Relaxed point defects in RhZr2Te6 (P-3m1)

Each is one defect in a periodic cell, named by the atoms that it adds and removes. Nearby atoms may have rearranged, and its site needn't be the most stable one. Unless it was free, the lattice is the bulk crystal's, which may come from another functional.

One Zr vacancy (Rh7Te42Zr13), relaxed in r2SCAN:
62
Lattice="-8.0141 -6.9404 0 -2.0035 10.4106 0 0 20.8212 -19.2217" pbc="T T T"
Rh -5.975 17.32 -19.187
Rh -8.04 20.802 -19.176
Rh -3.972 20.845 -19.169
Rh -9.993 24.278 -19.198
Rh -6.014 24.263 -19.093
Rh -1.966 24.271 -19.104
Rh -4.002 27.781 -19.111
Te -7.97 16.176 -17.854
Te -5.996 19.655 -17.903
Te -4.036 16.149 -17.794
Te -1.986 19.677 -17.848
Te -8.016 23.101 -17.843
Te -3.925 23.101 -17.776
Te -2.009 26.648 -17.796
Te -8.025 11.461 -14.953
Te -5.935 15.096 -14.952
Te -2.126 22.051 -14.969
Te -2.019 15.047 -14.888
Te -8.022 18.506 -14.904
Te -4.016 18.526 -14.904
Te -6.035 21.982 -14.902
Zr -6.026 10.478 -13.11
Zr -4.078 13.895 -13.119
Zr -6.075 17.323 -13.112
Zr -1.982 17.402 -13.119
Zr -3.968 20.797 -13.11
Zr -1.999 24.251 -13.117
Te -6.057 12.748 -11.463
Te -8.03 16.17 -11.463
Te -1.978 19.701 -11.471
Te -8.027 9.262 -11.378
Te -4.02 9.26 -11.388
Te -2.021 12.735 -11.38
Te -4.019 16.203 -11.379
Te -6.015 8.095 -7.95
Te -2.005 8.102 -7.95
Te -8.018 4.628 -7.948
Te -8.022 11.57 -7.949
Te -4.016 11.571 -7.949
Te -6.016 15.037 -7.949
Te -2.007 15.037 -7.943
Zr -8.019 0 -6.188
Zr -6.014 3.471 -6.189
Zr -8.012 6.939 -6.187
Zr -4.008 6.939 -6.192
Zr -6.017 10.412 -6.191
Zr -2.008 10.412 -6.192
Zr -4.014 13.88 -6.187
Te -8.019 2.315 -4.407
Te -4.014 2.312 -4.405
Te -6.01 5.785 -4.406
Te -2.008 5.783 -4.406
Te -8.018 9.254 -4.405
Te -4.012 9.254 -4.409
Te -2.008 12.725 -4.406
Te -2.019 8.081 -1.252
Te -8.005 -2.344 -1.237
Te -6.013 1.157 -1.221
Te -1.974 1.173 -1.245
Te -7.971 4.595 -1.245
Te -3.996 4.617 -1.17
Te -5.979 8.107 -1.238
